Relaxed structures from a DFT study of these cases:
- a single Cu adatom on bare TiC(100)
- a 2-atom Cu cluster on bare TiC(100)
- a 3-atom Cu cluster on bare TiC(100)
- a 4-atom Cu cluster on bare TiC(100)
- a 5-atom Cu cluster on bare TiC(100)
- a 6-atom Cu cluster on bare TiC(100)

They can include metastable forms and reference structures, such as a clean host or a free molecule. Learned potentials proposed many of the starting structures, and made any amorphous part.

A slab (C52Cu2Ti52, net moment 0.8 μB), relaxed in RPBE with the first 52 atoms held:
106
Lattice="11.0156 0 0 0 11.0156 0 0 0 25" pbc="T T F"
C 0 0 2
Ti 2.118 0.424 2
C 4.237 0.847 2
Ti 6.355 1.271 2
C 8.474 1.695 2
Ti 10.592 2.118 2
C 1.695 2.542 2
Ti 3.813 2.966 2
C 5.932 3.389 2
Ti 8.05 3.813 2
C 10.168 4.237 2
Ti 1.271 4.66 2
C 3.389 5.084 2
Ti 5.508 5.508 2
C 7.626 5.932 2
Ti 9.745 6.355 2
C 0.847 6.779 2
Ti 2.966 7.202 2
C 5.084 7.626 2
Ti 7.202 8.05 2
C 9.321 8.474 2
Ti 0.424 8.897 2
C 2.542 9.321 2
Ti 4.66 9.745 2
C 6.779 10.168 2
Ti 8.897 10.592 2
Ti 0 0 4.16
C 2.118 0.424 4.16
Ti 4.237 0.847 4.16
C 6.355 1.271 4.16
Ti 8.474 1.695 4.16
C 10.592 2.118 4.16
Ti 1.695 2.542 4.16
C 3.813 2.966 4.16
Ti 5.932 3.389 4.16
C 8.05 3.813 4.16
Ti 10.168 4.237 4.16
C 1.271 4.66 4.16
Ti 3.389 5.084 4.16
C 5.508 5.508 4.16
Ti 7.626 5.932 4.16
C 9.745 6.355 4.16
Ti 0.847 6.779 4.16
C 2.966 7.202 4.16
Ti 5.084 7.626 4.16
C 7.202 8.05 4.16
Ti 9.321 8.474 4.16
C 0.424 8.897 4.16
Ti 2.542 9.321 4.16
C 4.66 9.745 4.16
Ti 6.779 10.168 4.16
C 8.897 10.592 4.16
Ti 2.123 0.423 6.321
C 4.237 0.847 6.346
Ti 6.35 1.272 6.321
Ti 10.592 2.117 6.337
Ti 3.815 2.968 6.317
C 5.929 3.39 6.345
Ti 8.047 3.818 6.321
Ti 1.274 4.663 6.319
C 3.39 5.085 6.343
Ti 5.506 5.508 6.318
C 7.625 5.93 6.345
Ti 9.745 6.355 6.317
C 0.848 6.781 6.345
Ti 2.967 7.202 6.318
C 5.083 7.625 6.343
Ti 7.199 8.047 6.319
Ti 0.427 8.893 6.321
C 2.544 9.32 6.345
Ti 4.659 9.742 6.317
Ti 8.898 10.593 6.337
C 11.014 0.002 6.367
C 8.475 1.693 6.367
C 1.696 2.544 6.352
C 10.169 4.238 6.353
C 9.32 8.472 6.353
C 6.778 10.167 6.352
Ti 4.237 0.847 8.448
Ti 1.724 2.558 8.446
Ti 5.921 3.398 8.447
Ti 10.172 4.267 8.447
Ti 3.392 5.09 8.447
Ti 7.619 5.931 8.447
Ti 0.855 6.779 8.447
Ti 5.081 7.62 8.447
Ti 9.317 8.443 8.446
Ti 2.552 9.313 8.447
Ti 6.75 10.152 8.446
Ti 8.428 1.725 8.47
Ti 0.046 10.985 8.47
C 2.129 0.418 8.572
C 6.344 1.276 8.572
C 10.622 2.164 8.594
C 3.816 2.97 8.574
C 8.039 3.819 8.573
C 1.282 4.676 8.57
C 5.505 5.508 8.573
C 9.745 6.355 8.574
C 2.969 7.202 8.573
C 7.191 8.034 8.57
C 0.435 8.891 8.573
C 4.658 9.741 8.574
C 8.867 10.546 8.594
Cu 10.41 1.846 10.483
Cu 9.08 10.864 10.483

A slab (C52Cu2Ti52, net moment 0.6 μB), relaxed in PBEsol with the first 52 atoms held:
106
Lattice="11.0156 0 0 0 11.0156 0 0 0 25" pbc="T T F"
C 0 0 2
Ti 2.118 0.424 2
C 4.237 0.847 2
Ti 6.355 1.271 2
C 8.474 1.695 2
Ti 10.592 2.118 2
C 1.695 2.542 2
Ti 3.813 2.966 2
C 5.932 3.389 2
Ti 8.05 3.813 2
C 10.168 4.237 2
Ti 1.271 4.66 2
C 3.389 5.084 2
Ti 5.508 5.508 2
C 7.626 5.932 2
Ti 9.745 6.355 2
C 0.847 6.779 2
Ti 2.966 7.202 2
C 5.084 7.626 2
Ti 7.202 8.05 2
C 9.321 8.474 2
Ti 0.424 8.897 2
C 2.542 9.321 2
Ti 4.66 9.745 2
C 6.779 10.168 2
Ti 8.897 10.592 2
Ti 0 0 4.16
C 2.118 0.424 4.16
Ti 4.237 0.847 4.16
C 6.355 1.271 4.16
Ti 8.474 1.695 4.16
C 10.592 2.118 4.16
Ti 1.695 2.542 4.16
C 3.813 2.966 4.16
Ti 5.932 3.389 4.16
C 8.05 3.813 4.16
Ti 10.168 4.237 4.16
C 1.271 4.66 4.16
Ti 3.389 5.084 4.16
C 5.508 5.508 4.16
Ti 7.626 5.932 4.16
C 9.745 6.355 4.16
Ti 0.847 6.779 4.16
C 2.966 7.202 4.16
Ti 5.084 7.626 4.16
C 7.202 8.05 4.16
Ti 9.321 8.474 4.16
C 0.424 8.897 4.16
Ti 2.542 9.321 4.16
C 4.66 9.745 4.16
Ti 6.779 10.168 4.16
C 8.897 10.592 4.16
C 0 0.001 6.311
Ti 2.124 0.423 6.273
C 4.237 0.847 6.294
Ti 6.349 1.272 6.273
C 8.474 1.694 6.311
Ti 10.592 2.118 6.287
C 1.697 2.544 6.297
Ti 3.815 2.968 6.27
C 5.93 3.391 6.292
Ti 8.046 3.819 6.272
C 10.169 4.239 6.298
Ti 1.275 4.664 6.271
C 3.39 5.086 6.29
Ti 5.506 5.509 6.271
C 7.625 5.929 6.292
Ti 9.745 6.355 6.27
C 0.848 6.781 6.292
Ti 2.968 7.202 6.271
C 5.083 7.625 6.29
Ti 7.199 8.047 6.271
C 9.32 8.471 6.298
Ti 0.427 8.892 6.272
C 2.544 9.32 6.292
Ti 4.659 9.742 6.27
C 6.777 10.166 6.297
Ti 8.897 10.593 6.287
Ti 1.725 2.559 8.35
Ti 6.749 10.151 8.35
Ti 4.237 0.847 8.353
Ti 8.425 1.727 8.37
Ti 5.921 3.398 8.35
Ti 10.173 4.268 8.351
Ti 3.392 5.09 8.351
Ti 7.619 5.931 8.352
Ti 0.855 6.779 8.352
Ti 5.081 7.62 8.351
Ti 9.316 8.443 8.351
Ti 2.552 9.312 8.35
Ti 0.049 10.983 8.37
C 2.129 0.418 8.461
C 6.344 1.276 8.461
C 10.628 2.172 8.463
C 3.817 2.97 8.463
C 8.039 3.819 8.462
C 1.283 4.677 8.461
C 5.505 5.508 8.462
C 9.745 6.355 8.463
C 2.968 7.202 8.462
C 7.191 8.033 8.461
C 0.435 8.891 8.462
C 4.657 9.74 8.463
C 8.861 10.538 8.463
Cu 10.394 1.822 10.288
Cu 9.096 10.888 10.288

A slab (C52Cu2Ti52), relaxed in RPBE with the first 52 atoms held:
106
Lattice="11.0156 0 0 0 11.0156 0 0 0 25" pbc="T T F"
C 0 0 2
Ti 2.118 0.424 2
C 4.237 0.847 2
Ti 6.355 1.271 2
C 8.474 1.695 2
Ti 10.592 2.118 2
C 1.695 2.542 2
Ti 3.813 2.966 2
C 5.932 3.389 2
Ti 8.05 3.813 2
C 10.168 4.237 2
Ti 1.271 4.66 2
C 3.389 5.084 2
Ti 5.508 5.508 2
C 7.626 5.932 2
Ti 9.745 6.355 2
C 0.847 6.779 2
Ti 2.966 7.202 2
C 5.084 7.626 2
Ti 7.202 8.05 2
C 9.321 8.474 2
Ti 0.424 8.897 2
C 2.542 9.321 2
Ti 4.66 9.745 2
C 6.779 10.168 2
Ti 8.897 10.592 2
Ti 0 0 4.16
C 2.118 0.424 4.16
Ti 4.237 0.847 4.16
C 6.355 1.271 4.16
Ti 8.474 1.695 4.16
C 10.592 2.118 4.16
Ti 1.695 2.542 4.16
C 3.813 2.966 4.16
Ti 5.932 3.389 4.16
C 8.05 3.813 4.16
Ti 10.168 4.237 4.16
C 1.271 4.66 4.16
Ti 3.389 5.084 4.16
C 5.508 5.508 4.16
Ti 7.626 5.932 4.16
C 9.745 6.355 4.16
Ti 0.847 6.779 4.16
C 2.966 7.202 4.16
Ti 5.084 7.626 4.16
C 7.202 8.05 4.16
Ti 9.321 8.474 4.16
C 0.424 8.897 4.16
Ti 2.542 9.321 4.16
C 4.66 9.745 4.16
Ti 6.779 10.168 4.16
C 8.897 10.592 4.16
Ti 2.12 0.424 6.321
C 4.236 0.847 6.347
Ti 6.355 1.271 6.326
Ti 10.592 2.119 6.323
C 1.695 2.543 6.346
Ti 3.813 2.967 6.321
C 5.931 3.39 6.346
Ti 8.049 3.815 6.322
C 10.168 4.238 6.347
Ti 1.272 4.661 6.321
C 3.389 5.084 6.346
Ti 5.507 5.507 6.321
C 7.626 5.93 6.346
Ti 9.745 6.354 6.321
C 0.848 6.778 6.346
Ti 2.966 7.202 6.321
C 5.083 7.626 6.346
Ti 7.202 8.05 6.325
Ti 0.424 8.896 6.324
C 2.543 9.321 6.347
Ti 4.659 9.744 6.321
Ti 8.896 10.592 6.341
C 0 0 6.354
C 8.474 1.695 6.355
C 9.321 8.473 6.354
C 6.778 10.168 6.355
Ti 5.927 3.391 8.45
Ti 0.022 0.004 8.458
Ti 4.235 0.85 8.451
Ti 8.47 1.719 8.461
Ti 1.697 2.546 8.45
Ti 10.171 4.239 8.451
Ti 3.389 5.084 8.451
Ti 7.623 5.929 8.45
Ti 0.852 6.777 8.451
Ti 5.082 7.621 8.451
Ti 9.326 8.45 8.46
Ti 2.545 9.318 8.452
Ti 6.753 10.163 8.465
C 2.122 0.424 8.57
C 6.346 1.276 8.568
C 10.598 2.127 8.568
C 3.812 2.968 8.573
C 8.049 3.816 8.569
C 1.273 4.662 8.573
C 5.506 5.507 8.572
C 9.746 6.353 8.572
C 2.968 7.201 8.573
C 7.197 8.04 8.569
C 0.432 8.892 8.572
C 4.658 9.743 8.574
C 8.903 10.591 8.575
Cu 8.796 10.611 10.502
Cu 8.495 10.715 12.76

A slab (C52Cu2Ti52), relaxed in PBEsol with the first 52 atoms held:
106
Lattice="11.0156 0 0 0 11.0156 0 0 0 25" pbc="T T F"
C 0 0 2
Ti 2.118 0.424 2
C 4.237 0.847 2
Ti 6.355 1.271 2
C 8.474 1.695 2
Ti 10.592 2.118 2
C 1.695 2.542 2
Ti 3.813 2.966 2
C 5.932 3.389 2
Ti 8.05 3.813 2
C 10.168 4.237 2
Ti 1.271 4.66 2
C 3.389 5.084 2
Ti 5.508 5.508 2
C 7.626 5.932 2
Ti 9.745 6.355 2
C 0.847 6.779 2
Ti 2.966 7.202 2
C 5.084 7.626 2
Ti 7.202 8.05 2
C 9.321 8.474 2
Ti 0.424 8.897 2
C 2.542 9.321 2
Ti 4.66 9.745 2
C 6.779 10.168 2
Ti 8.897 10.592 2
Ti 0 0 4.16
C 2.118 0.424 4.16
Ti 4.237 0.847 4.16
C 6.355 1.271 4.16
Ti 8.474 1.695 4.16
C 10.592 2.118 4.16
Ti 1.695 2.542 4.16
C 3.813 2.966 4.16
Ti 5.932 3.389 4.16
C 8.05 3.813 4.16
Ti 10.168 4.237 4.16
C 1.271 4.66 4.16
Ti 3.389 5.084 4.16
C 5.508 5.508 4.16
Ti 7.626 5.932 4.16
C 9.745 6.355 4.16
Ti 0.847 6.779 4.16
C 2.966 7.202 4.16
Ti 5.084 7.626 4.16
C 7.202 8.05 4.16
Ti 9.321 8.474 4.16
C 0.424 8.897 4.16
Ti 2.542 9.321 4.16
C 4.66 9.745 4.16
Ti 6.779 10.168 4.16
C 8.897 10.592 4.16
C 11.013 -0.001 6.305
Ti 2.118 0.424 6.279
C 4.233 0.845 6.303
Ti 6.354 1.276 6.271
C 8.477 1.693 6.302
Ti 10.592 2.119 6.277
C 1.693 2.543 6.293
Ti 3.81 2.969 6.271
C 5.93 3.393 6.289
Ti 8.051 3.818 6.271
C 10.169 4.238 6.293
Ti 1.271 4.66 6.272
C 3.388 5.082 6.292
Ti 5.507 5.503 6.271
C 7.628 5.928 6.289
Ti 9.748 6.352 6.271
C 0.848 6.779 6.293
Ti 2.965 7.202 6.277
C 5.08 7.628 6.301
Ti 7.204 8.045 6.271
C 9.324 8.476 6.303
Ti 0.424 8.897 6.278
C 2.545 9.322 6.305
Ti 4.652 9.743 6.276
C 6.779 10.168 6.266
Ti 8.905 10.594 6.277
Ti 5.93 3.391 8.348
Ti 7.627 5.929 8.348
Ti 6.779 10.169 8.297
Ti 0.015 0.006 8.367
Ti 4.227 0.873 8.36
C 6.347 1.304 8.435
Ti 8.473 1.723 8.36
Ti 1.692 2.548 8.353
Ti 10.171 4.239 8.353
Ti 3.386 5.082 8.353
Ti 0.849 6.773 8.353
Ti 5.084 7.598 8.359
C 7.209 8.017 8.436
Ti 9.331 8.447 8.361
Ti 2.529 9.315 8.368
C 2.112 0.431 8.47
C 10.595 2.128 8.464
C 3.809 2.968 8.463
C 8.053 3.812 8.463
C 1.271 4.66 8.463
C 5.504 5.508 8.463
C 9.748 6.353 8.464
C 2.962 7.193 8.465
C 0.431 8.89 8.47
C 4.644 9.741 8.551
C 8.915 10.595 8.552
Cu 5.536 9.917 10.32
Cu 8.03 10.424 10.317

A slab (C52Cu3Ti52), relaxed in r2SCAN+rVV10 with the first 52 atoms held:
107
Lattice="11.0156 0 0 0 11.0156 0 0 0 25" pbc="T T F"
C 0 0 2
Ti 2.118 0.424 2
C 4.237 0.847 2
Ti 6.355 1.271 2
C 8.474 1.695 2
Ti 10.592 2.118 2
C 1.695 2.542 2
Ti 3.813 2.966 2
C 5.932 3.389 2
Ti 8.05 3.813 2
C 10.168 4.237 2
Ti 1.271 4.66 2
C 3.389 5.084 2
Ti 5.508 5.508 2
C 7.626 5.932 2
Ti 9.745 6.355 2
C 0.847 6.779 2
Ti 2.966 7.202 2
C 5.084 7.626 2
Ti 7.202 8.05 2
C 9.321 8.474 2
Ti 0.424 8.897 2
C 2.542 9.321 2
Ti 4.66 9.745 2
C 6.779 10.168 2
Ti 8.897 10.592 2
Ti 0 0 4.16
C 2.118 0.424 4.16
Ti 4.237 0.847 4.16
C 6.355 1.271 4.16
Ti 8.474 1.695 4.16
C 10.592 2.118 4.16
Ti 1.695 2.542 4.16
C 3.813 2.966 4.16
Ti 5.932 3.389 4.16
C 8.05 3.813 4.16
Ti 10.168 4.237 4.16
C 1.271 4.66 4.16
Ti 3.389 5.084 4.16
C 5.508 5.508 4.16
Ti 7.626 5.932 4.16
C 9.745 6.355 4.16
Ti 0.847 6.779 4.16
C 2.966 7.202 4.16
Ti 5.084 7.626 4.16
C 7.202 8.05 4.16
Ti 9.321 8.474 4.16
C 0.424 8.897 4.16
Ti 2.542 9.321 4.16
C 4.66 9.745 4.16
Ti 6.779 10.168 4.16
C 8.897 10.592 4.16
Ti 2.116 0.429 6.289
C 4.239 0.846 6.324
Ti 6.357 1.273 6.295
C 8.472 1.696 6.316
Ti 10.588 2.122 6.291
C 1.694 2.543 6.316
Ti 3.814 2.968 6.29
C 5.933 3.391 6.316
Ti 8.051 3.813 6.292
C 10.167 4.234 6.316
Ti 1.269 4.653 6.29
C 3.391 5.077 6.318
Ti 5.513 5.502 6.29
C 7.629 5.931 6.317
Ti 9.741 6.354 6.295
C 0.844 6.78 6.332
Ti 2.967 7.197 6.308
C 5.088 7.629 6.334
Ti 7.206 8.052 6.297
C 9.323 8.476 6.329
Ti 0.417 8.899 6.299
C 2.542 9.321 6.301
Ti 4.666 9.749 6.299
C 6.776 10.17 6.328
Ti 8.895 10.594 6.296
C 11.013 11.014 6.325
Ti 10.995 0.03 8.398
Ti 4.245 0.881 8.397
Ti 8.47 1.702 8.395
Ti 1.691 2.543 8.393
Ti 5.939 3.391 8.396
Ti 10.162 4.229 8.396
Ti 3.395 5.058 8.393
Ti 7.633 5.924 8.396
Ti 0.816 6.737 8.398
Ti 5.128 7.601 8.4
Ti 9.306 8.476 8.41
Ti 2.537 9.347 8.351
Ti 6.792 10.182 8.409
C 2.113 0.446 8.492
C 6.36 1.285 8.499
C 10.586 2.12 8.498
C 3.818 2.963 8.498
C 8.051 3.813 8.5
C 1.26 4.652 8.502
C 5.522 5.503 8.501
C 9.741 6.347 8.5
C 2.98 7.132 8.477
C 7.208 8.046 8.505
C 8.888 10.603 8.505
C 0.391 8.909 8.585
C 4.685 9.768 8.585
Cu 2.897 7.544 10.323
Cu 1.22 9.187 10.395
Cu 3.813 9.706 10.395

A slab (C52Cu3Ti52), relaxed in r2SCAN+rVV10 with the first 52 atoms held:
107
Lattice="11.0156 0 0 0 11.0156 0 0 0 25" pbc="T T F"
C 0 0 2
Ti 2.118 0.424 2
C 4.237 0.847 2
Ti 6.355 1.271 2
C 8.474 1.695 2
Ti 10.592 2.118 2
C 1.695 2.542 2
Ti 3.813 2.966 2
C 5.932 3.389 2
Ti 8.05 3.813 2
C 10.168 4.237 2
Ti 1.271 4.66 2
C 3.389 5.084 2
Ti 5.508 5.508 2
C 7.626 5.932 2
Ti 9.745 6.355 2
C 0.847 6.779 2
Ti 2.966 7.202 2
C 5.084 7.626 2
Ti 7.202 8.05 2
C 9.321 8.474 2
Ti 0.424 8.897 2
C 2.542 9.321 2
Ti 4.66 9.745 2
C 6.779 10.168 2
Ti 8.897 10.592 2
Ti 0 0 4.16
C 2.118 0.424 4.16
Ti 4.237 0.847 4.16
C 6.355 1.271 4.16
Ti 8.474 1.695 4.16
C 10.592 2.118 4.16
Ti 1.695 2.542 4.16
C 3.813 2.966 4.16
Ti 5.932 3.389 4.16
C 8.05 3.813 4.16
Ti 10.168 4.237 4.16
C 1.271 4.66 4.16
Ti 3.389 5.084 4.16
C 5.508 5.508 4.16
Ti 7.626 5.932 4.16
C 9.745 6.355 4.16
Ti 0.847 6.779 4.16
C 2.966 7.202 4.16
Ti 5.084 7.626 4.16
C 7.202 8.05 4.16
Ti 9.321 8.474 4.16
C 0.424 8.897 4.16
Ti 2.542 9.321 4.16
C 4.66 9.745 4.16
Ti 6.779 10.168 4.16
C 8.897 10.592 4.16
C 0.001 -0.001 6.326
Ti 2.118 0.424 6.291
C 4.236 0.848 6.326
Ti 6.353 1.272 6.308
C 8.474 1.696 6.33
Ti 10.598 2.122 6.292
C 1.694 2.543 6.317
Ti 3.811 2.968 6.295
C 5.93 3.389 6.325
Ti 8.05 3.82 6.292
C 10.17 4.24 6.317
Ti 1.272 4.662 6.293
C 3.388 5.084 6.316
Ti 5.505 5.51 6.292
C 7.626 5.931 6.318
Ti 9.747 6.353 6.292
C 0.848 6.779 6.316
Ti 2.965 7.2 6.293
C 5.082 7.623 6.317
Ti 7.202 8.043 6.292
C 9.322 8.474 6.325
Ti 0.426 8.895 6.295
C 2.543 9.32 6.317
Ti 4.654 9.741 6.292
C 6.778 10.167 6.33
Ti 8.899 10.591 6.308
Ti 0.029 -0.001 8.399
Ti 4.208 0.848 8.399
Ti 8.505 1.743 8.391
Ti 1.695 2.55 8.396
Ti 5.918 3.418 8.397
Ti 10.176 4.247 8.395
Ti 3.384 5.086 8.396
Ti 7.626 5.931 8.396
Ti 0.853 6.777 8.396
Ti 5.076 7.616 8.395
Ti 9.334 8.445 8.398
Ti 2.542 9.313 8.396
Ti 6.747 10.12 8.391
C 2.118 0.424 8.501
C 6.322 1.293 8.518
C 10.598 2.128 8.498
C 3.801 2.974 8.501
C 8.056 3.823 8.498
C 1.271 4.663 8.5
C 5.505 5.508 8.501
C 9.747 6.354 8.501
C 2.966 7.199 8.5
C 7.196 8.04 8.498
C 0.436 8.888 8.501
C 4.654 9.734 8.498
C 8.931 10.569 8.518
Cu 6.641 1.085 10.364
Cu 8.615 10.785 10.364
Cu 7.636 0.439 12.345

A slab (C52Cu3Ti52), relaxed in RPBE with the first 52 atoms held:
107
Lattice="11.0156 0 0 0 11.0156 0 0 0 25" pbc="T T F"
C 0 0 2
Ti 2.118 0.424 2
C 4.237 0.847 2
Ti 6.355 1.271 2
C 8.474 1.695 2
Ti 10.592 2.118 2
C 1.695 2.542 2
Ti 3.813 2.966 2
C 5.932 3.389 2
Ti 8.05 3.813 2
C 10.168 4.237 2
Ti 1.271 4.66 2
C 3.389 5.084 2
Ti 5.508 5.508 2
C 7.626 5.932 2
Ti 9.745 6.355 2
C 0.847 6.779 2
Ti 2.966 7.202 2
C 5.084 7.626 2
Ti 7.202 8.05 2
C 9.321 8.474 2
Ti 0.424 8.897 2
C 2.542 9.321 2
Ti 4.66 9.745 2
C 6.779 10.168 2
Ti 8.897 10.592 2
Ti 0 0 4.16
C 2.118 0.424 4.16
Ti 4.237 0.847 4.16
C 6.355 1.271 4.16
Ti 8.474 1.695 4.16
C 10.592 2.118 4.16
Ti 1.695 2.542 4.16
C 3.813 2.966 4.16
Ti 5.932 3.389 4.16
C 8.05 3.813 4.16
Ti 10.168 4.237 4.16
C 1.271 4.66 4.16
Ti 3.389 5.084 4.16
C 5.508 5.508 4.16
Ti 7.626 5.932 4.16
C 9.745 6.355 4.16
Ti 0.847 6.779 4.16
C 2.966 7.202 4.16
Ti 5.084 7.626 4.16
C 7.202 8.05 4.16
Ti 9.321 8.474 4.16
C 0.424 8.897 4.16
Ti 2.542 9.321 4.16
C 4.66 9.745 4.16
Ti 6.779 10.168 4.16
C 8.897 10.592 4.16
Ti 2.117 0.426 6.318
Ti 6.357 1.272 6.32
C 8.473 1.696 6.344
Ti 10.588 2.121 6.316
C 1.694 2.543 6.344
Ti 3.814 2.968 6.315
C 5.933 3.391 6.344
Ti 8.05 3.813 6.317
C 10.167 4.234 6.344
Ti 1.268 4.654 6.316
C 3.391 5.079 6.348
Ti 5.513 5.503 6.316
C 7.629 5.931 6.345
Ti 9.741 6.354 6.321
Ti 2.966 7.2 6.339
Ti 7.206 8.052 6.323
Ti 0.42 8.9 6.326
C 2.542 9.321 6.34
Ti 4.664 9.748 6.326
Ti 8.896 10.594 6.322
C 4.239 0.846 6.354
C 0.845 6.78 6.363
C 5.087 7.629 6.364
C 9.323 8.476 6.358
C 6.776 10.17 6.357
C 11.013 11.013 6.355
Ti 8.47 1.702 8.447
Ti 1.691 2.544 8.444
Ti 5.939 3.391 8.447
Ti 10.162 4.23 8.448
Ti 3.395 5.057 8.446
Ti 7.632 5.924 8.447
Ti 2.537 9.344 8.43
Ti 10.996 0.03 8.452
Ti 4.245 0.88 8.451
Ti 0.816 6.739 8.453
Ti 5.127 7.601 8.454
Ti 9.306 8.476 8.463
Ti 6.793 10.181 8.462
C 2.112 0.45 8.56
C 6.361 1.285 8.569
C 10.586 2.121 8.569
C 3.818 2.963 8.569
C 8.051 3.813 8.572
C 1.26 4.651 8.572
C 5.522 5.502 8.571
C 9.74 6.346 8.569
C 2.979 7.135 8.554
C 7.21 8.045 8.575
C 8.888 10.604 8.575
C 0.39 8.908 8.668
C 4.687 9.768 8.668
Cu 2.904 7.509 10.453
Cu 1.191 9.203 10.537
Cu 3.833 9.732 10.537

A slab (C52Cu3Ti52), relaxed in PBEsol with the first 52 atoms held:
107
Lattice="11.0156 0 0 0 11.0156 0 0 0 25" pbc="T T F"
C 0 0 2
Ti 2.118 0.424 2
C 4.237 0.847 2
Ti 6.355 1.271 2
C 8.474 1.695 2
Ti 10.592 2.118 2
C 1.695 2.542 2
Ti 3.813 2.966 2
C 5.932 3.389 2
Ti 8.05 3.813 2
C 10.168 4.237 2
Ti 1.271 4.66 2
C 3.389 5.084 2
Ti 5.508 5.508 2
C 7.626 5.932 2
Ti 9.745 6.355 2
C 0.847 6.779 2
Ti 2.966 7.202 2
C 5.084 7.626 2
Ti 7.202 8.05 2
C 9.321 8.474 2
Ti 0.424 8.897 2
C 2.542 9.321 2
Ti 4.66 9.745 2
C 6.779 10.168 2
Ti 8.897 10.592 2
Ti 0 0 4.16
C 2.118 0.424 4.16
Ti 4.237 0.847 4.16
C 6.355 1.271 4.16
Ti 8.474 1.695 4.16
C 10.592 2.118 4.16
Ti 1.695 2.542 4.16
C 3.813 2.966 4.16
Ti 5.932 3.389 4.16
C 8.05 3.813 4.16
Ti 10.168 4.237 4.16
C 1.271 4.66 4.16
Ti 3.389 5.084 4.16
C 5.508 5.508 4.16
Ti 7.626 5.932 4.16
C 9.745 6.355 4.16
Ti 0.847 6.779 4.16
C 2.966 7.202 4.16
Ti 5.084 7.626 4.16
C 7.202 8.05 4.16
Ti 9.321 8.474 4.16
C 0.424 8.897 4.16
Ti 2.542 9.321 4.16
C 4.66 9.745 4.16
Ti 6.779 10.168 4.16
C 8.897 10.592 4.16
Ti 2.116 0.43 6.268
C 4.24 0.847 6.3
Ti 6.357 1.273 6.273
C 8.473 1.696 6.291
Ti 10.588 2.122 6.27
C 1.694 2.543 6.291
Ti 3.814 2.968 6.269
C 5.933 3.391 6.291
Ti 8.05 3.813 6.27
C 10.167 4.234 6.291
Ti 1.268 4.653 6.27
C 3.391 5.077 6.293
Ti 5.513 5.502 6.27
C 7.629 5.931 6.292
Ti 9.741 6.354 6.274
C 0.844 6.779 6.307
Ti 2.967 7.197 6.286
C 5.088 7.628 6.308
Ti 7.206 8.052 6.275
C 9.322 8.476 6.303
Ti 0.417 8.899 6.281
C 2.542 9.322 6.273
Ti 4.667 9.749 6.281
C 6.777 10.17 6.302
Ti 8.895 10.594 6.275
C 11.012 11.014 6.3
Ti 1.691 2.543 8.349
Ti 2.537 9.347 8.304
Ti 10.995 0.03 8.356
Ti 4.245 0.881 8.355
Ti 8.47 1.702 8.35
Ti 5.939 3.391 8.35
Ti 10.162 4.23 8.351
Ti 3.395 5.057 8.351
Ti 7.632 5.924 8.351
Ti 0.816 6.738 8.357
C 2.981 7.126 8.434
Ti 5.127 7.601 8.358
Ti 9.305 8.476 8.365
Ti 6.793 10.182 8.364
C 2.112 0.45 8.458
C 6.361 1.286 8.462
C 10.586 2.122 8.461
C 3.818 2.963 8.461
C 8.051 3.813 8.463
C 1.26 4.651 8.464
C 5.523 5.502 8.463
C 9.74 6.346 8.462
C 7.208 8.045 8.467
C 0.386 8.909 8.542
C 4.69 9.77 8.542
C 8.888 10.604 8.467
Cu 2.896 7.551 10.261
Cu 1.214 9.193 10.329
Cu 3.815 9.714 10.329

A slab (C52Cu3Ti52), relaxed in RPBE with the first 52 atoms held:
107
Lattice="11.0156 0 0 0 11.0156 0 0 0 25" pbc="T T F"
C 0 0 2
Ti 2.118 0.424 2
C 4.237 0.847 2
Ti 6.355 1.271 2
C 8.474 1.695 2
Ti 10.592 2.118 2
C 1.695 2.542 2
Ti 3.813 2.966 2
C 5.932 3.389 2
Ti 8.05 3.813 2
C 10.168 4.237 2
Ti 1.271 4.66 2
C 3.389 5.084 2
Ti 5.508 5.508 2
C 7.626 5.932 2
Ti 9.745 6.355 2
C 0.847 6.779 2
Ti 2.966 7.202 2
C 5.084 7.626 2
Ti 7.202 8.05 2
C 9.321 8.474 2
Ti 0.424 8.897 2
C 2.542 9.321 2
Ti 4.66 9.745 2
C 6.779 10.168 2
Ti 8.897 10.592 2
Ti 0 0 4.16
C 2.118 0.424 4.16
Ti 4.237 0.847 4.16
C 6.355 1.271 4.16
Ti 8.474 1.695 4.16
C 10.592 2.118 4.16
Ti 1.695 2.542 4.16
C 3.813 2.966 4.16
Ti 5.932 3.389 4.16
C 8.05 3.813 4.16
Ti 10.168 4.237 4.16
C 1.271 4.66 4.16
Ti 3.389 5.084 4.16
C 5.508 5.508 4.16
Ti 7.626 5.932 4.16
C 9.745 6.355 4.16
Ti 0.847 6.779 4.16
C 2.966 7.202 4.16
Ti 5.084 7.626 4.16
C 7.202 8.05 4.16
Ti 9.321 8.474 4.16
C 0.424 8.897 4.16
Ti 2.542 9.321 4.16
C 4.66 9.745 4.16
Ti 6.779 10.168 4.16
C 8.897 10.592 4.16
Ti 2.118 0.424 6.316
Ti 6.354 1.272 6.336
Ti 10.598 2.121 6.319
C 1.694 2.543 6.346
Ti 3.811 2.968 6.321
Ti 8.05 3.819 6.319
C 10.17 4.239 6.346
Ti 1.272 4.662 6.318
C 3.388 5.085 6.345
Ti 5.505 5.51 6.317
C 7.626 5.931 6.347
Ti 9.747 6.353 6.317
C 0.848 6.778 6.345
Ti 2.965 7.201 6.318
C 5.083 7.623 6.346
Ti 7.202 8.044 6.319
Ti 0.425 8.895 6.321
C 2.543 9.32 6.346
Ti 4.655 9.742 6.319
Ti 8.898 10.591 6.336
C 0 -0.001 6.357
C 4.237 0.848 6.357
C 8.473 1.695 6.362
C 5.93 3.388 6.356
C 9.322 8.475 6.356
C 6.779 10.168 6.362
Ti 1.696 2.55 8.448
Ti 10.176 4.246 8.448
Ti 3.384 5.086 8.448
Ti 7.626 5.931 8.448
Ti 0.852 6.777 8.448
Ti 5.076 7.617 8.448
Ti 2.541 9.313 8.448
Ti 0.029 -0.001 8.453
Ti 4.208 0.848 8.453
Ti 8.503 1.739 8.451
Ti 5.919 3.418 8.452
Ti 9.333 8.445 8.452
Ti 6.749 10.124 8.451
C 2.118 0.424 8.572
C 6.324 1.292 8.603
C 10.6 2.13 8.568
C 3.801 2.975 8.571
C 8.056 3.825 8.568
C 1.272 4.664 8.571
C 5.505 5.509 8.572
C 9.748 6.354 8.572
C 2.965 7.199 8.571
C 7.196 8.038 8.568
C 0.436 8.888 8.571
C 4.653 9.733 8.568
C 8.928 10.571 8.603
Cu 6.614 1.101 10.5
Cu 8.642 10.766 10.5
Cu 7.632 0.433 12.547
